Relaxed structures: I4/mmm In(110) on P42/mnm RuO2(100)

4 cells of In(110) on 3 of RuO2(100), with [1-10] along [010]; the film is strained by −1.2% and −4.5% in the plane and +6.1% along its normal. The learned potential PET-MAD placed the film on the substrate, for up to three pairs of terminations. DFT then relaxed up to 6 Å on each side of the interface, with the rest of the substrate held and the rest of the film rigid, and the same atoms of each slab alone.

The interface (In20O36Ru18), relaxed in r2SCAN+rVV10:
74
Lattice="0 4.4686 0 -9.3307 0 0 0 0 38.4" pbc="T T F"
O -6.221 1.589 7.053
O -3.111 1.589 7.053
O -0.001 1.589 7.053
Ru -7.776 2.157 7.981
Ru -4.666 2.157 7.981
Ru -1.556 2.157 7.981
O -9.329 3.132 8.827
O -6.219 3.132 8.827
O -3.109 3.132 8.827
O -7.775 0.871 9.354
O -4.665 0.871 9.354
O -1.555 0.871 9.354
Ru -6.22 0.006 10.223
Ru -3.11 0.006 10.223
Ru 0 0.006 10.223
O -7.775 3.604 11.091
O -4.665 3.604 11.091
O -1.554 3.604 11.091
O -6.22 1.369 11.602
O -3.11 1.369 11.602
O 0.001 1.369 11.602
Ru -7.776 2.234 12.466
Ru -4.665 2.234 12.466
Ru -1.555 2.234 12.466
O -6.221 3.104 13.335
O -3.11 3.104 13.335
O 0 3.104 13.335
O -7.776 0.869 13.831
O -4.665 0.869 13.831
O -1.555 0.869 13.831
Ru -6.22 0.004 14.696
Ru -3.111 4.467 14.692
Ru 0 4.467 14.692
O -7.776 3.601 15.557
O -4.665 3.6 15.558
O -1.555 3.593 15.564
O -9.326 1.357 16.066
O -6.22 1.363 16.067
O -3.115 1.356 16.067
Ru -7.775 2.249 16.937
Ru -4.666 2.248 16.938
Ru -1.555 2.236 16.935
O -6.221 3.098 17.797
O -3.101 3.079 17.796
O -0.009 3.079 17.794
O -7.792 0.907 18.337
O -4.65 0.904 18.338
O -1.554 0.864 18.306
Ru -6.222 0.05 19.136
Ru -9.301 4.439 19.15
Ru -3.137 4.439 19.15
O -1.554 3.583 20.079
O -7.705 3.641 20.295
O -4.736 3.644 20.292
In -1.554 1.654 20.771
In -6.218 2.161 20.774
In -8.481 0.438 21.935
In -3.958 0.438 21.935
In -6.221 0.607 24.013
In -1.556 0.55 24.073
In -8.596 2.798 24.107
In -3.848 2.798 24.108
In -8.555 0.612 26.518
In -3.89 0.612 26.518
In -6.223 2.846 26.518
In -1.557 2.846 26.518
In -6.224 0.606 28.951
In -1.558 0.606 28.951
In -8.556 2.841 28.951
In -3.891 2.841 28.951
In -8.557 0.609 31.394
In -3.892 0.609 31.394
In -6.224 2.843 31.394
In -1.559 2.843 31.394

The strained slab of I4/mmm In(110) alone (In20), relaxed in r2SCAN+rVV10:
20
Lattice="0 4.4686 0 -9.3307 0 0 0 0 23.04" pbc="T T F"
In -3.892 0.518 6.649
In -6.229 2.747 6.648
In -8.565 0.504 6.658
In -1.564 2.743 6.66
In -6.235 0.509 9.094
In -1.574 0.507 9.104
In -8.567 2.736 9.095
In -3.911 2.744 9.092
In -8.56 0.511 11.515
In -3.894 0.511 11.515
In -6.227 2.746 11.515
In -1.562 2.746 11.515
In -6.228 0.506 13.949
In -1.563 0.506 13.949
In -8.561 2.74 13.949
In -3.895 2.74 13.949
In -8.561 0.508 16.392
In -3.896 0.508 16.392
In -6.229 2.743 16.392
In -1.563 2.743 16.392
